Relaxed structures: Pnma BaCl2(001) on P63/mmc GaS(0001)

2 cells of BaCl2(001) on 7 of GaS(0001), with [110] along [5-4-10]; the film is strained by +4.8% and +0.6% in the plane and −2.0% along its normal. The learned potential PET-MAD placed the film on the substrate, for up to three pairs of terminations. DFT then relaxed up to 6 Å on each side of the interface, with the rest of the substrate held and the rest of the film rigid, and the same atoms of each slab alone.

The interface (16 Ba, 32 Cl, 42 Ga and 42 S atoms), relaxed in r2SCAN+rVV10:
132
Lattice="-1.7892 9.2969 0 -7.1568 -6.198 0 0 0 53.76" pbc="T T F"
S -7.157 -4.129 7.069
S -5.368 -1.03 7.069
S -1.789 -1.03 7.069
S -7.157 2.069 7.069
S -3.578 2.069 7.069
S -5.367 5.168 7.069
S -1.789 5.168 7.069
Ga -7.157 -2.063 8.15
Ga -3.579 -2.063 8.15
Ga -5.368 1.036 8.15
Ga -1.789 1.036 8.15
Ga -7.157 4.135 8.15
Ga -3.579 4.135 8.15
Ga -1.789 7.234 8.15
Ga -7.155 -2.067 10.595
Ga -3.576 -2.066 10.595
Ga -5.366 1.032 10.595
Ga -1.787 1.032 10.595
Ga -7.155 4.131 10.595
Ga -3.576 4.131 10.595
Ga -1.787 7.23 10.595
S -7.157 -4.132 11.672
S -5.368 -1.033 11.672
S -1.789 -1.033 11.672
S -7.157 2.066 11.672
S -3.578 2.066 11.672
S -5.368 5.165 11.672
S -1.789 5.165 11.672
S -7.157 -2.066 14.823
S -3.578 -2.066 14.823
S -5.368 1.033 14.823
S -1.789 1.033 14.823
S -7.157 4.132 14.823
S -3.578 4.132 14.823
S -1.789 7.231 14.823
Ga -7.157 -4.132 15.896
Ga -5.368 -1.033 15.896
Ga -1.789 -1.033 15.896
Ga -7.157 2.066 15.896
Ga -3.578 2.066 15.896
Ga -5.368 5.165 15.896
Ga -1.789 5.165 15.896
Ga -7.157 -4.132 18.334
Ga -5.368 -1.033 18.334
Ga -1.789 -1.033 18.334
Ga -7.157 2.066 18.334
Ga -3.578 2.066 18.334
Ga -5.368 5.165 18.334
Ga -1.789 5.165 18.334
S -7.157 -2.066 19.407
S -3.578 -2.066 19.407
S -5.368 1.033 19.407
S -1.789 1.033 19.407
S -7.157 4.132 19.407
S -3.578 4.132 19.407
S -1.789 7.231 19.407
S -7.157 -4.132 22.558
S -5.368 -1.033 22.558
S -1.789 -1.033 22.558
S -7.157 2.066 22.558
S -3.578 2.066 22.558
S -5.368 5.165 22.558
S -1.789 5.165 22.558
Ga -7.158 -2.068 23.635
Ga -3.585 -2.068 23.6
Ga -5.366 1.033 23.645
Ga -1.786 1.036 23.637
Ga -7.159 4.131 23.649
Ga -3.575 4.134 23.632
Ga -1.788 7.233 23.624
Ga -3.589 -2.094 26.008
Ga -7.154 -2.098 26.079
Ga -5.352 1.048 26.092
Ga -1.785 1.061 26.077
Ga -7.169 4.136 26.104
Ga -3.578 4.127 26.07
Ga -1.775 7.241 26.055
S -5.354 -1.052 27.134
S -1.827 -1.049 27.082
S -3.563 2.081 27.149
S -5.354 5.175 27.133
S -1.78 5.182 27.141
S -7.157 -4.136 27.188
S -7.157 2.056 27.161
Cl -4.984 1.127 30.02
Cl -2.235 8.903 30.029
Ba -3.344 -1.441 30.447
Ba -7.83 0.091 30.477
Cl -1.725 3.282 30.456
Cl -6.208 4.836 30.522
Cl -5.918 -1.655 31.998
Cl -3.255 6.096 31.997
Ba -6.953 -4.561 32.345
Ba -4.264 3.174 32.336
Cl -2.779 0.221 32.962
Cl -7.25 1.758 32.988
Cl -1.42 4.133 34.362
Cl -5.887 5.692 34.385
Ba -5.585 -0.662 34.864
Ba -2.902 7.086 34.864
Cl -7.228 -5.402 35.318
Cl -4.544 2.345 35.318
Cl -3.051 -0.583 36.586
Cl -7.524 0.966 36.586
Ba -2.009 2.424 37.039
Ba -6.482 3.974 37.039
Cl -6.176 -2.381 37.507
Cl -3.492 5.366 37.507
Cl -0.36 -0.056 39.016
Cl -4.833 1.494 39.016
Ba -3.35 -1.45 39.482
Ba -7.823 0.1 39.482
Cl -1.708 3.29 39.936
Cl -6.181 4.84 39.936
Cl -5.886 -1.529 41.204
Cl -3.202 6.218 41.204
Ba -6.925 -4.536 41.657
Ba -4.241 3.212 41.657
Cl -2.757 0.266 42.135
Cl -7.23 1.816 42.135
Cl -1.425 4.126 43.587
Cl -5.898 5.676 43.587
Ba -5.608 -0.694 44.242
Ba -2.924 7.053 44.242
Cl -7.266 -5.505 44.506
Cl -4.582 2.242 44.506
Cl -3.044 -0.538 46.035
Cl -7.517 1.011 46.035
Ba -2.008 2.446 46.062
Ba -6.481 3.995 46.062
Cl -6.327 -2.798 46.699
Cl -3.643 4.949 46.699

The strained slab of Pnma BaCl2(001) alone (16 Ba and 32 Cl atoms), relaxed in r2SCAN+rVV10:
48
Lattice="-1.7892 9.2969 0 -7.1568 -6.198 0 0 0 30.24" pbc="T T F"
Cl -4.986 1.068 6.677
Cl -2.301 8.816 6.682
Ba -3.348 -1.426 7.326
Ba -7.822 0.123 7.329
Cl -1.701 3.329 7.344
Cl -6.176 4.876 7.35
Cl -5.923 -1.633 8.884
Cl -3.242 6.114 8.886
Ba -6.943 -4.566 9.147
Ba -4.259 3.176 9.142
Cl -2.768 0.251 9.805
Cl -7.241 1.796 9.807
Cl -1.417 4.14 11.242
Cl -5.893 5.695 11.247
Ba -5.586 -0.658 11.729
Ba -2.902 7.09 11.729
Cl -7.229 -5.399 12.182
Cl -4.545 2.349 12.182
Cl -3.052 -0.579 13.45
Cl -7.525 0.97 13.45
Ba -2.009 2.428 13.903
Ba -6.482 3.978 13.903
Cl -6.176 -2.377 14.371
Cl -3.493 5.37 14.371
Cl -0.36 -0.052 15.88
Cl -4.834 1.497 15.88
Ba -3.351 -1.446 16.346
Ba -7.824 0.103 16.346
Cl -1.708 3.294 16.8
Cl -6.181 4.844 16.8
Cl -5.886 -1.525 18.068
Cl -3.203 6.222 18.068
Ba -6.926 -4.532 18.521
Ba -4.242 3.216 18.521
Cl -2.758 0.27 18.999
Cl -7.231 1.82 18.999
Cl -1.425 4.13 20.452
Cl -5.898 5.68 20.452
Ba -5.609 -0.69 21.106
Ba -2.925 7.057 21.106
Cl -7.267 -5.502 21.371
Cl -4.583 2.246 21.371
Cl -3.044 -0.534 22.9
Cl -7.517 1.015 22.9
Ba -2.009 2.449 22.927
Ba -6.482 3.999 22.927
Cl -6.327 -2.795 23.563
Cl -3.644 4.953 23.563
